Relaxed structures: P6/mmm LaZn5(10-10) on R-3m NaErS2(10-14)

6 cells of LaZn5(10-10) on 4 of NaErS2(10-14), with [0001] along [20-2-1]; the film is strained by −3.5% and −4.9% in the plane and +4.5% along its normal. The learned potential PET-MAD placed the film on the substrate, for up to three pairs of terminations. DFT then relaxed up to 6 Å on each side of the interface, with the rest of the substrate held and the rest of the film rigid, and the same atoms of each slab alone.

The strained slab of P6/mmm LaZn5(10-10) alone (18 La and 90 Zn atoms), relaxed in r2SCAN+rVV10:
108
Lattice="0 7.9543 0 -15.6559 0 0 0 0 26.88" pbc="T T F"
Zn -11.179 1.986 6.591
Zn -5.96 1.986 6.592
Zn -0.744 1.987 6.594
Zn -11.179 5.968 6.593
Zn -5.963 5.966 6.592
Zn -0.742 5.965 6.591
Zn -11.179 0.002 8.269
Zn -5.961 0 8.269
Zn -0.741 -0.001 8.268
La -13.792 1.99 8.283
La -8.569 1.991 8.283
La -3.351 1.991 8.283
Zn -11.18 3.977 8.267
Zn -5.96 3.978 8.268
Zn -0.741 3.979 8.268
La -13.785 5.968 8.284
La -8.573 5.968 8.283
La -3.355 5.968 8.283
Zn -11.18 1.99 9.923
Zn -5.961 1.989 9.925
Zn -0.743 1.99 9.925
Zn -11.179 5.967 9.926
Zn -5.962 5.966 9.924
Zn -0.743 5.966 9.923
Zn -15.077 0.001 10.659
Zn -12.5 0.002 10.66
Zn -9.858 0.002 10.66
Zn -7.281 0.001 10.661
Zn -4.639 0.001 10.66
Zn -2.063 0.001 10.659
Zn -15.077 3.979 10.658
Zn -12.5 3.978 10.659
Zn -9.858 3.978 10.659
Zn -7.281 3.978 10.66
Zn -4.639 3.978 10.66
Zn -2.063 3.979 10.659
Zn -13.788 1.99 11.448
Zn -8.569 1.99 11.449
Zn -3.35 1.99 11.448
Zn -13.787 5.967 11.449
Zn -8.569 5.967 11.448
Zn -3.35 5.967 11.448
Zn -13.787 0.002 13.107
Zn -8.568 0.002 13.107
Zn -3.35 0.002 13.107
La -11.178 1.989 13.107
La -5.959 1.989 13.107
La -0.741 1.989 13.107
Zn -13.787 3.979 13.107
Zn -8.568 3.979 13.107
Zn -3.35 3.979 13.107
La -11.178 5.966 13.107
La -5.959 5.966 13.107
La -0.741 5.966 13.107
Zn -13.787 1.992 14.772
Zn -8.568 1.992 14.772
Zn -3.35 1.992 14.772
Zn -13.787 5.969 14.772
Zn -8.568 5.969 14.772
Zn -3.35 5.969 14.772
Zn -15.087 0.003 15.521
Zn -12.489 0.002 15.517
Zn -9.868 0.003 15.521
Zn -7.27 0.002 15.517
Zn -4.649 0.003 15.521
Zn -2.051 0.002 15.517
Zn -15.087 3.98 15.521
Zn -12.489 3.979 15.517
Zn -9.868 3.98 15.521
Zn -7.27 3.979 15.517
Zn -4.649 3.98 15.521
Zn -2.051 3.979 15.517
Zn -11.182 1.991 16.276
Zn -5.964 1.991 16.276
Zn -0.745 1.991 16.276
Zn -11.182 5.968 16.276
Zn -5.964 5.968 16.276
Zn -0.745 5.968 16.276
Zn -11.185 0.002 17.868
Zn -5.966 0.002 17.868
Zn -0.748 0.002 17.868
Zn -11.185 3.979 17.868
Zn -5.966 3.979 17.868
Zn -0.748 3.979 17.868
La -13.79 1.99 17.978
La -8.572 1.99 17.978
La -3.353 1.99 17.978
La -13.79 5.967 17.978
La -8.572 5.967 17.978
La -3.353 5.967 17.978
Zn -11.183 1.988 19.73
Zn -5.965 1.988 19.73
Zn -0.746 1.988 19.73
Zn -11.183 5.965 19.73
Zn -5.965 5.965 19.73
Zn -0.746 5.965 19.73
Zn -15.026 3.975 20.171
Zn -12.564 3.976 20.172
Zn -9.808 3.975 20.171
Zn -7.345 3.976 20.172
Zn -4.589 3.975 20.171
Zn -2.127 3.976 20.172
Zn -15.026 7.952 20.171
Zn -12.564 7.953 20.172
Zn -9.808 7.952 20.171
Zn -7.345 7.953 20.172
Zn -4.589 7.952 20.171
Zn -2.127 7.953 20.172
